Relaxed structures: P63/mmc Ti(10-10) on I-42d CuBSe2(110)

8 cells of Ti(10-10) on 3 of CuBSe2(110), with [2-42-3] along [1-10]; the film is strained by +0.7% and −1.4% in the plane and +0.3% along its normal. The learned potential PET-MAD placed the film on the substrate, for up to three pairs of terminations. DFT then relaxed up to 6 Å on each side of the interface, with the rest of the substrate held and the rest of the film rigid, and the same atoms of each slab alone.

The interface (B30Cu30Se60Ti80), relaxed in r2SCAN+rVV10:
200
Lattice="4.5623 5.8993 0 -13.7233 5.8993 0 0 0 43.2" pbc="T T F"
Se -0.866 0.95 6.7
Se -8.494 6.85 6.7
Se -2.399 6.85 6.7
Se -4.775 3.395 7.354
Se 1.321 3.395 7.354
Se -6.307 9.294 7.354
Cu -10.297 5.713 7.631
Cu -4.202 5.713 7.631
Cu 1.894 5.713 7.631
B -0.532 2.562 7.699
B -8.161 8.461 7.699
B -2.066 8.461 7.699
Cu -0.129 0.221 8.864
Se -7.854 3.617 8.895
Se -1.758 3.617 8.895
Cu -7.757 6.12 8.864
Cu -1.662 6.121 8.864
Se -9.387 9.516 8.895
B -3.735 2.938 9.074
B -11.364 8.837 9.074
B -5.268 8.837 9.074
Se -11.542 6.767 9.282
Se -5.447 6.767 9.282
Se 0.648 6.767 9.282
Se -4.629 3.819 10.774
Se 1.467 3.819 10.774
Se -6.162 9.718 10.774
Cu -6.827 2.962 10.956
Cu -0.732 2.962 10.956
B -10.683 5.894 10.954
B -4.588 5.894 10.954
B 1.508 5.894 10.954
Cu -8.36 8.861 10.956
Se -1.063 0.606 11.089
Se -8.691 6.506 11.089
Se -2.596 6.506 11.089
Se -11.735 6.501 12.633
Se -5.639 6.501 12.633
Se 0.456 6.501 12.633
B 0 0 12.805
Cu -3.814 2.95 12.805
Cu 2.281 2.95 12.805
B -7.628 5.899 12.805
B -1.533 5.899 12.805
Cu -5.347 8.849 12.805
Se -7.71 3.823 12.977
Se -1.615 3.823 12.977
Se -9.243 9.722 12.977
Se -0.848 0.874 14.497
Se -8.476 6.773 14.497
Se -2.381 6.773 14.497
B -6.862 2.95 14.669
B -0.767 2.95 14.669
Cu -10.676 5.899 14.669
Cu -4.581 5.899 14.669
Cu 1.515 5.899 14.669
B -8.395 8.849 14.669
Se -4.873 3.551 14.841
Se 1.222 3.551 14.841
Se -6.406 9.45 14.841
Se -7.92 3.551 16.362
Se -1.825 3.551 16.362
Se -9.453 9.45 16.362
Cu 0 0 16.534
B -3.814 2.95 16.534
B 2.281 2.95 16.534
Cu -7.628 5.899 16.534
Cu -1.533 5.899 16.534
B -5.347 8.849 16.534
Se -11.524 6.773 16.706
Se -5.429 6.773 16.706
Se 0.666 6.773 16.706
Se -4.662 3.823 18.226
Se 1.433 3.823 18.226
Se -6.195 9.722 18.226
Cu -6.862 2.95 18.398
Cu -0.767 2.95 18.398
B -10.676 5.899 18.398
B -4.581 5.899 18.398
B 1.515 5.899 18.398
Cu -8.395 8.849 18.398
Se -1.059 0.601 18.57
Se -8.687 6.501 18.57
Se -2.592 6.501 18.57
Se -11.726 6.481 20.091
Se -5.62 6.489 20.101
Cu -11.34 8.799 20.124
B -7.601 5.872 20.232
Se 0.498 6.441 20.19
Cu -5.325 8.862 20.242
B -0.022 0.033 20.282
Cu -3.77 2.897 20.275
B -1.53 5.91 20.27
Se -7.687 3.811 20.402
Se -9.242 9.757 20.402
Se -1.614 3.833 20.489
Se -2.352 6.733 21.939
Se -8.473 6.757 21.93
Se -0.864 0.934 22.004
B -6.763 2.917 22.028
Cu -10.596 5.619 21.967
B -8.358 8.873 22.008
Cu -4.536 5.73 22.058
B -0.632 3.027 22.157
Se 1.366 3.304 22.198
Se -6.407 9.225 22.307
Se -4.842 3.421 22.522
Cu 1.543 5.756 22.676
Se -7.829 3.557 23.72
Se -9.417 9.511 23.818
B 2.108 4.131 23.945
Cu -7.341 6.068 23.889
Se -1.319 3.784 24.028
Se -11.31 6.461 24.169
Cu 3.271 5.937 24.375
Se -4.93 6.29 24.4
Ti -5.538 10.183 24.509
B -4.852 3.271 24.696
Se -0.831 7.057 24.811
Ti 0.613 2.162 24.947
Ti -2.905 2.131 25.291
Ti 0.86 5.231 25.419
Ti -8.635 7.577 25.578
Ti -3.248 7.813 25.692
Ti -8.195 10.821 25.68
Ti -6.821 4.656 25.92
B -6.998 9.057 25.876
Ti -3.764 4.735 26.045
Ti -10.76 9.545 26.191
Ti -10.874 6.909 26.63
Ti -5.924 7.264 26.558
Ti -1.132 0.637 26.803
Ti -0.979 3.416 26.781
Ti -5.427 2.712 26.905
Cu -1.411 6.038 26.934
Ti -5.395 10.036 26.997
Ti -8.014 9.07 27.942
Ti -8.053 6.172 28.126
Ti -3.256 3.113 28.236
Ti 1.044 6.161 28.165
Ti -3.526 6.434 28.238
Ti 1.168 3.158 28.298
Ti -3.302 9.174 28.35
Ti -12.612 6.22 28.399
Ti -5.683 4.795 28.904
Ti 3.403 4.755 29.063
Ti -1.195 4.721 29.184
Ti -10.266 7.725 29.154
Ti -1.158 1.729 29.259
Ti -10.372 4.777 29.349
Ti -1.135 7.708 29.322
Ti -5.793 7.782 29.262
Ti -3.434 1.796 30.857
Ti 1.137 1.796 30.857
Ti -8.01 4.746 30.857
Ti -3.439 4.746 30.857
Ti 1.133 4.746 30.857
Ti -8.015 7.696 30.857
Ti -3.444 7.696 30.857
Ti -8.019 10.645 30.857
Ti -5.722 3.271 31.705
Ti -1.151 3.271 31.705
Ti -10.298 6.221 31.705
Ti -5.727 6.221 31.705
Ti -1.155 6.221 31.705
Ti 3.416 6.221 31.705
Ti -10.303 9.171 31.705
Ti -5.731 9.171 31.705
Ti -3.444 3.267 33.397
Ti 1.127 3.267 33.397
Ti -12.591 6.217 33.397
Ti -8.02 6.217 33.397
Ti -3.449 6.217 33.397
Ti 1.123 6.217 33.397
Ti -8.024 9.167 33.397
Ti -3.453 9.167 33.397
Ti -1.158 1.796 34.209
Ti -10.306 4.746 34.209
Ti -5.734 4.746 34.209
Ti -1.163 4.746 34.209
Ti 3.409 4.746 34.209
Ti -10.31 7.696 34.209
Ti -5.739 7.696 34.209
Ti -1.167 7.696 34.209
Ti -3.441 1.78 35.813
Ti 1.13 1.78 35.813
Ti -8.017 4.73 35.813
Ti -3.446 4.73 35.813
Ti 1.126 4.73 35.813
Ti -8.022 7.679 35.813
Ti -3.45 7.679 35.813
Ti -8.026 10.629 35.813
Ti -5.732 3.263 36.614
Ti -1.161 3.263 36.614
Ti -10.308 6.212 36.614
Ti -5.737 6.212 36.614
Ti -1.166 6.212 36.614
Ti 3.406 6.212 36.614
Ti -10.313 9.162 36.614
Ti -5.742 9.162 36.614

The strained slab of P63/mmc Ti(10-10) alone (Ti80), relaxed in r2SCAN+rVV10:
80
Lattice="4.5623 5.8993 0 -13.7233 5.8993 0 0 0 24" pbc="T T F"
Ti -3.336 1.574 6.599
Ti -7.912 4.524 6.599
Ti -3.341 4.524 6.599
Ti 1.231 4.524 6.599
Ti -12.488 7.473 6.599
Ti -7.917 7.473 6.599
Ti -3.345 7.473 6.599
Ti -7.921 10.423 6.599
Ti -5.622 3.048 7.414
Ti -1.051 3.048 7.414
Ti -10.198 5.998 7.414
Ti -5.627 5.998 7.414
Ti -1.056 5.998 7.414
Ti 3.516 5.998 7.414
Ti -10.203 8.947 7.414
Ti -5.631 8.947 7.414
Ti -3.337 3.05 9.041
Ti 1.234 3.05 9.041
Ti -12.485 6 9.041
Ti -7.913 6 9.041
Ti -3.342 6 9.041
Ti 1.23 6 9.041
Ti -7.918 8.949 9.041
Ti -3.346 8.949 9.041
Ti -1.049 1.575 9.882
Ti -10.196 4.525 9.882
Ti -5.625 4.525 9.882
Ti -1.053 4.525 9.882
Ti -10.201 7.474 9.882
Ti -5.629 7.474 9.882
Ti -1.058 7.474 9.882
Ti -10.205 10.424 9.882
Ti -3.334 1.576 11.573
Ti -7.91 4.526 11.573
Ti -3.339 4.526 11.573
Ti 1.233 4.526 11.573
Ti -12.486 7.476 11.573
Ti -7.915 7.476 11.573
Ti -3.343 7.476 11.573
Ti -7.919 10.425 11.573
Ti -5.622 3.051 12.421
Ti -1.051 3.051 12.421
Ti -10.198 6.001 12.421
Ti -5.627 6.001 12.421
Ti -1.055 6.001 12.421
Ti 3.516 6.001 12.421
Ti -10.203 8.95 12.421
Ti -5.631 8.95 12.421
Ti -3.344 3.047 14.113
Ti 1.228 3.047 14.113
Ti -12.491 5.997 14.113
Ti -7.92 5.997 14.113
Ti -3.348 5.997 14.113
Ti 1.223 5.997 14.113
Ti -7.924 8.947 14.113
Ti -3.353 8.947 14.113
Ti -1.058 1.576 14.926
Ti -10.205 4.526 14.926
Ti -5.634 4.526 14.926
Ti -1.062 4.526 14.926
Ti -10.21 7.476 14.926
Ti -5.638 7.476 14.926
Ti -1.067 7.476 14.926
Ti -10.214 10.425 14.926
Ti -3.341 1.56 16.529
Ti -7.917 4.51 16.529
Ti -3.346 4.51 16.529
Ti 1.226 4.51 16.529
Ti -12.493 7.459 16.529
Ti -7.921 7.459 16.529
Ti -3.35 7.459 16.529
Ti -7.926 10.409 16.529
Ti -5.632 3.042 17.33
Ti -1.061 3.042 17.33
Ti -10.208 5.992 17.33
Ti -5.637 5.992 17.33
Ti -1.065 5.992 17.33
Ti 3.506 5.992 17.33
Ti -10.213 8.942 17.33
Ti -5.641 8.942 17.33
